Relaxed point defects in Nb3Al2C (P4132)

Each is one defect in a periodic cell, named by the atoms that it adds and removes. Nearby atoms may have rearranged, and its site needn't be the most stable one. Unless it was free, the lattice is the bulk crystal's, which may come from another functional.

One interstitial S atom (Al32C16Nb48S), relaxed in r2SCAN with the lattice free:
97
Lattice="-7.1171 -7.1364 -7.1347 -7.104 -7.1188 7.104 -7.1347 7.1364 -7.1171" pbc="T T T"
Al -12.99 -1.264 -11.98
Al -11.212 -0.497 -10.204
Nb -12.159 -3.247 -9.827
Al -16.533 -2.295 -9.434
Nb -13.941 -0.888 -9.243
Nb -14.563 -4.456 -8.621
Al -11.977 1.281 -8.404
C -13.365 -2.672 -8.044
Nb -9.21 0.343 -7.845
Al -17.301 -4.081 -7.67
Al -10.191 -4.08 -7.663
Al -10.208 3.091 -7.624
Nb -11.592 -1.465 -7.469
Nb -15.147 -2.097 -6.839
Nb -8.039 -2.137 -6.818
Nb -8.035 5.088 -6.79
Al -13.724 -6.625 -6.656
Al -6.612 0.502 -6.577
Nb -12.789 -3.879 -6.271
C -9.826 -0.926 -6.238
Al -8.414 -4.853 -5.875
Al -15.525 -4.847 -5.892
Al -8.407 2.327 -5.849
Nb -18.131 -6.231 -5.707
Nb -10.987 -6.241 -5.699
Nb -11.019 0.897 -5.667
Nb -10.373 -2.672 -5.052
Al -12.944 -8.435 -4.887
Al -12.983 -1.264 -4.871
Al -5.865 -1.29 -4.858
Nb -15.675 -7.541 -4.734
Nb -8.591 -7.451 -4.478
C -11.558 -4.418 -4.506
C -4.529 -4.431 -4.54
Nb -8.587 -0.295 -4.499
C -11.584 2.675 -4.485
Al -7.65 -3.07 -4.093
Al -14.762 -3.04 -4.108
Al -7.637 4.087 -4.078
Nb -13.165 -5.687 -3.89
Nb -6.249 -5.671 -3.897
Nb -6.238 1.477 -3.888
Nb -9.819 -5.049 -3.266
Nb -17.159 -4.922 -3.251
Nb -9.798 2.107 -3.27
Al -11.169 -7.671 -3.087
Al -11.195 -0.491 -3.094
Al -4.093 -0.489 -3.085
S -15.296 -6.231 -2.871
Nb -12.111 -10.432 -2.715
C -8.022 -6.242 -2.695
Nb -12.138 -3.207 -2.719
Nb -5.073 -3.232 -2.7
C -8.015 0.898 -2.702
Al -16.532 -9.423 -2.337
Al -9.414 -2.274 -2.33
Al -2.322 -2.255 -2.315
Nb -13.915 -8.226 -2.152
Nb -13.954 -0.873 -2.142
Nb -6.813 -0.885 -2.131
Nb -14.566 -11.59 -1.53
C -13.972 -6.231 -1.548
Nb -7.451 -4.459 -1.493
Nb -14.576 -4.237 -1.491
Al -11.897 -5.846 -1.292
Al -11.973 1.278 -1.312
Al -4.85 1.282 -1.301
C -13.329 -9.856 -0.914
Nb -9.208 -6.821 -0.917
C -6.238 -2.672 -0.918
C -13.338 -2.607 -0.905
Nb -9.218 0.327 -0.929
Nb -2.12 0.325 -0.918
Al -10.178 -4.054 -0.545
Nb -11.543 -8.631 -0.35
Nb -11.599 -1.431 -0.366
Nb -4.464 -1.458 -0.344
Nb -8.021 -2.112 0.247
Al -13.737 -13.741 0.451
Al -6.621 -6.627 0.47
Nb -12.791 -11.031 0.825
C -9.86 -0.913 0.792
C -9.799 -8.017 0.857
Nb -5.664 -3.886 0.856
Nb -12.774 -3.832 0.881
C -2.688 -0.882 0.871
Al -8.406 -4.855 1.227
Nb -11.023 -6.231 1.401
Nb -10.374 -9.801 2.045
Nb -10.38 -2.662 2.05
Nb -3.248 -2.672 2.072
Nb -8.6 -7.44 2.622
C -11.567 -4.446 2.626
Al -7.635 -3.089 2.999
Nb -6.238 -5.669 3.2
Nb -9.802 -5.023 3.824
C -8.021 -6.231 4.403
